Relaxed crystal structures

CsHf2OTe2 (P4/mmm), relaxed in r2SCAN+rVV10:
{"group": "P4/mmm", "cell": {"a": 4.312, "c": 8.775}, "sites": [["Cs", "1b", 0, 0, 0.5], ["Hf", "2f", 0, 0.5, 0], ["Te", "2h", 0.5, 0.5, 0.2341], ["O", "1a", 0, 0, 0]]}

CsZr2OTe2 (P4/mmm), relaxed in r2SCAN+rVV10:
{"group": "P4/mmm", "cell": {"a": 4.36, "c": 8.795}, "sites": [["Cs", "1b", 0, 0, 0.5], ["Zr", "2f", 0, 0.5, 0], ["Te", "2h", 0.5, 0.5, 0.2374], ["O", "1a", 0, 0, 0]]}

RbZr2OTe2 (P4/mmm), relaxed in r2SCAN+rVV10:
{"group": "P4/mmm", "cell": {"a": 4.347, "c": 8.518}, "sites": [["Rb", "1b", 0, 0, 0.5], ["Zr", "2f", 0, 0.5, 0], ["Te", "2h", 0.5, 0.5, 0.2466], ["O", "1a", 0, 0, 0]]}

RbZr2OTe2 (P4/mmm), relaxed in PBEsol:
{"group": "P4/mmm", "cell": {"a": 4.325, "c": 8.463}, "sites": [["Rb", "1b", 0, 0, 0.5], ["Zr", "2f", 0, 0.5, 0], ["Te", "2h", 0.5, 0.5, 0.2455], ["O", "1a", 0, 0, 0]]}

RbZr2OTeSe (P4/mmm), relaxed in r2SCAN+rVV10:
{"group": "P4/mmm", "cell": {"a": 4.307, "c": 16.195}, "sites": [["Rb", "1a", 0, 0, 0], ["Rb", "1b", 0, 0, 0.5], ["Zr", "4i", 0, 0.5, 0.2637], ["Te", "2h", 0.5, 0.5, 0.1352], ["Se", "2h", 0.5, 0.5, 0.3798], ["O", "2g", 0, 0, 0.2791]]}

Cs2Hf11TaTe8 (Cmmm), relaxed in r2SCAN+rVV10:
{"group": "Cmmm", "cell": {"a": 10.422, "b": 10.426, "c": 11.704}, "sites": [["Cs", "4h", 0.2525, 0, 0.5], ["Ta", "2a", 0, 0, 0], ["Hf", "2b", 0.5, 0, 0], ["Hf", "4e", 0.25, 0.25, 0], ["Hf", "8o", 0.2471, 0, 0.1375], ["Hf", "8n", 0, 0.2471, 0.1401], ["Te", "4k", 0, 0, 0.2578], ["Te", "4l", 0, 0.5, 0.2552], ["Te", "8m", 0.25, 0.25, 0.2578]]}

KZr2OTe2 (P4/mmm), relaxed in r2SCAN+rVV10:
{"group": "P4/mmm", "cell": {"a": 4.335, "c": 8.35}, "sites": [["K", "1b", 0, 0, 0.5], ["Zr", "2f", 0, 0.5, 0], ["Te", "2h", 0.5, 0.5, 0.2527], ["O", "1a", 0, 0, 0]]}

RbZr2OTe2 (P-3m1), relaxed in r2SCAN+rVV10:
{"group": "P-3m1", "cell": {"a": 3.804, "c": 11.414}, "sites": [["Rb", "1b", 0, 0, 0.5], ["Zr", "2d", "1/3", "2/3", 0.0927], ["Te", "2d", "1/3", "2/3", 0.7424], ["O", "1a", 0, 0, 0]]}

RbZr2OTe2 (Amm2), relaxed in r2SCAN+rVV10:
{"group": "Amm2", "cell": {"a": 4.364, "b": 4.349, "c": 17.834}, "sites": [["Rb", "2a", 0, 0, 0.224], ["Zr", "2b", 0.5, 0, 0.0003], ["Zr", "2a", 0, 0, 0.5001], ["Te", "2b", 0.5, 0, 0.6186], ["Te", "2b", 0.5, 0, 0.3841], ["O", "2a", 0, 0, 0.0069]]}
